Relaxed point defects in Ti3Mo2Tc2 (I4/mmm)

Each is one defect in a periodic cell, named by the atoms that it adds and removes. Nearby atoms may have rearranged, and its site needn't be the most stable one. Unless it was free, the lattice is the bulk crystal's, which may come from another functional.

One Ti vacancy (Mo18Tc18Ti26), relaxed in r2SCAN:
62
Lattice="9.3544 0 0 -4.6772 -4.6772 10.9188 0 -18.7088 21.8377" pbc="T T T"
Ti 6.213 -0.003 0.003
Mo -0.001 -3.114 6.182
Mo 3.113 -3.116 6.197
Mo 6.235 -3.119 6.207
Ti -1.555 -4.685 7.908
Ti 1.56 -4.672 7.9
Ti 4.676 -4.678 7.894
Tc 0.004 -6.236 9.365
Tc 3.155 -6.199 9.405
Tc 6.228 -6.22 9.389
Ti -1.551 -7.787 10.915
Ti 1.561 -7.793 10.924
Ti 4.674 -7.818 10.922
Tc 4.672 -4.682 10.917
Tc -3.147 -6.193 12.436
Tc -0.007 -9.361 12.48
Tc 3.128 -9.368 12.482
Tc 6.237 -9.338 12.473
Tc -0.014 -6.226 12.482
Tc 3.132 -6.221 12.465
Ti 4.679 -10.902 13.934
Ti 7.794 -10.914 13.925
Ti 1.557 -10.908 13.956
Ti -1.555 -7.796 13.956
Ti 1.555 -7.798 13.953
Ti 4.674 -7.787 13.95
Mo -0.002 -12.47 15.65
Mo 3.127 -12.469 15.627
Mo -3.116 -9.356 15.65
Mo 6.24 -12.468 15.658
Mo -0.002 -9.355 15.664
Mo 3.115 -9.351 15.666
Mo 1.562 -14.032 17.101
Mo 4.674 -14.034 17.08
Mo 7.794 -14.032 17.093
Mo -1.558 -10.912 17.113
Mo 1.561 -10.919 17.116
Mo 4.676 -10.914 17.093
Ti -0.008 -15.586 18.827
Ti 3.122 -15.586 18.815
Ti 6.232 -15.588 18.805
Ti -3.124 -12.478 18.806
Ti 0.004 -12.471 18.819
Ti 3.121 -12.476 18.805
Tc 1.528 -17.18 20.34
Tc 7.811 -17.158 20.307
Tc 4.66 -17.145 20.296
Tc -1.559 -14.027 20.283
Tc 1.563 -14.048 20.296
Tc 4.678 -14.031 20.281
Ti -3.111 -15.582 21.834
Ti 3.135 -15.573 21.835
Ti 3.109 -18.697 21.854
Ti 0.011 -15.599 21.854
Tc -1.517 -17.178 23.355
Tc 4.693 -17.148 23.392
Ti 0.019 -18.689 24.822
Ti 3.129 -18.706 24.853
Ti 6.244 -18.711 24.869
Mo 1.562 -20.259 26.546
Mo -1.559 -20.267 26.563
Mo 4.68 -20.271 26.584

One Mo vacancy (Mo17Tc18Ti27), relaxed in r2SCAN:
62
Lattice="9.3544 0 0 -4.6772 -4.6772 10.9188 0 -18.7088 21.8377" pbc="T T T"
Mo 0 -3.113 6.196
Mo 3.112 -3.112 6.175
Mo 6.243 -3.112 6.175
Ti -1.566 -4.677 7.889
Ti 1.566 -4.677 7.889
Ti 4.677 -4.677 7.898
Tc 0 -6.248 9.358
Tc 3.117 -6.238 9.372
Tc 6.238 -6.238 9.372
Ti -1.565 -7.79 10.922
Ti 1.565 -7.79 10.922
Ti 4.677 -7.798 10.927
Tc 0 -9.354 12.467
Tc 3.12 -9.354 12.477
Tc 6.235 -9.354 12.477
Tc -3.115 -6.239 12.5
Tc 0 -6.235 12.477
Tc 3.115 -6.239 12.5
Ti 1.553 -10.907 13.942
Ti 7.802 -10.907 13.942
Ti -1.553 -7.802 13.942
Ti 1.553 -7.802 13.942
Ti 4.677 -10.924 13.965
Ti 4.677 -7.784 13.965
Mo 0 -12.478 15.65
Mo -3.124 -9.354 15.65
Mo 0 -9.354 15.632
Mo 3.124 -9.354 15.65
Mo 3.145 -12.5 15.72
Mo 6.209 -12.5 15.72
Mo 1.564 -14.032 17.115
Mo 7.79 -14.032 17.115
Mo -1.566 -10.92 17.094
Mo 1.566 -10.92 17.094
Mo 4.677 -10.919 17.115
Ti 0 -15.597 18.808
Ti 3.119 -15.59 18.838
Ti 6.235 -15.59 18.838
Ti -3.119 -12.474 18.838
Ti 0 -12.466 18.808
Ti 3.119 -12.474 18.838
Tc 1.56 -17.148 20.291
Tc 4.677 -17.138 20.277
Tc 7.794 -17.148 20.291
Tc -1.571 -14.032 20.277
Tc 1.571 -14.032 20.277
Tc 4.677 -14.032 20.315
Ti 3.121 -18.709 21.845
Ti 6.234 -18.709 21.845
Ti -3.112 -15.597 21.84
Ti 0 -15.588 21.845
Ti 3.112 -15.597 21.84
Ti 0 -18.709 21.857
Tc 4.677 -17.151 23.396
Tc -1.562 -17.147 23.419
Tc 1.562 -17.147 23.419
Ti 0 -18.709 24.867
Ti 3.107 -18.709 24.883
Ti 6.247 -18.709 24.883
Mo 4.677 -20.262 26.569
Mo -1.532 -20.241 26.638
Mo 1.532 -20.241 26.638

One Tc vacancy (Mo18Tc17Ti27), relaxed in r2SCAN:
62
Lattice="9.3544 0 0 -4.6772 -4.6772 10.9188 0 -18.7088 21.8377" pbc="T T T"
Ti 0 0 0
Mo 0 -3.111 6.199
Mo 3.119 -3.119 6.182
Mo 6.236 -3.119 6.182
Ti -1.557 -4.677 7.885
Ti 1.557 -4.677 7.885
Ti 4.677 -4.677 7.893
Tc 0 -6.235 9.37
Tc 3.11 -6.245 9.363
Tc 6.245 -6.245 9.363
Ti 1.569 -7.786 10.918
Ti 4.677 -7.791 10.922
Ti 7.786 -7.786 10.918
Tc 0 -9.354 12.459
Tc 3.106 -9.354 12.459
Tc 6.248 -9.354 12.459
Tc -3.116 -6.239 12.474
Tc 0 -6.248 12.459
Tc 3.116 -6.239 12.474
Ti 1.563 -10.918 13.938
Ti 4.677 -10.911 13.948
Ti 7.791 -10.918 13.938
Ti -1.563 -7.791 13.938
Ti 1.563 -7.791 13.938
Ti 4.677 -7.798 13.948
Mo 0 -9.354 15.642
Mo 0 -12.475 15.65
Mo 3.117 -12.471 15.664
Mo 6.238 -12.471 15.664
Mo -3.12 -9.354 15.65
Mo 3.12 -9.354 15.65
Mo 1.567 -14.032 17.118
Mo 4.677 -14.032 17.1
Mo 7.788 -14.032 17.118
Mo -1.558 -10.913 17.101
Mo 1.558 -10.913 17.101
Mo 4.677 -10.921 17.118
Ti 0 -15.589 18.804
Ti 3.12 -15.589 18.834
Ti 6.234 -15.589 18.834
Ti -3.12 -12.475 18.834
Ti 0 -12.474 18.804
Ti 3.12 -12.475 18.834
Tc 4.677 -17.151 20.288
Tc 1.567 -17.141 20.282
Tc 7.787 -17.141 20.282
Tc -1.558 -14.032 20.288
Tc 1.558 -14.032 20.288
Ti 3.114 -18.709 21.84
Ti 6.241 -18.709 21.84
Ti 0 -15.595 21.84
Ti 3.109 -15.6 21.836
Ti 6.246 -15.6 21.836
Tc -1.561 -17.147 23.393
Tc 1.561 -17.147 23.393
Tc 4.677 -17.138 23.378
Ti 0 -18.709 24.87
Ti 3.121 -18.709 24.867
Ti 6.234 -18.709 24.867
Mo -1.561 -20.269 26.582
Mo 1.561 -20.269 26.582
Mo 4.677 -20.266 26.569
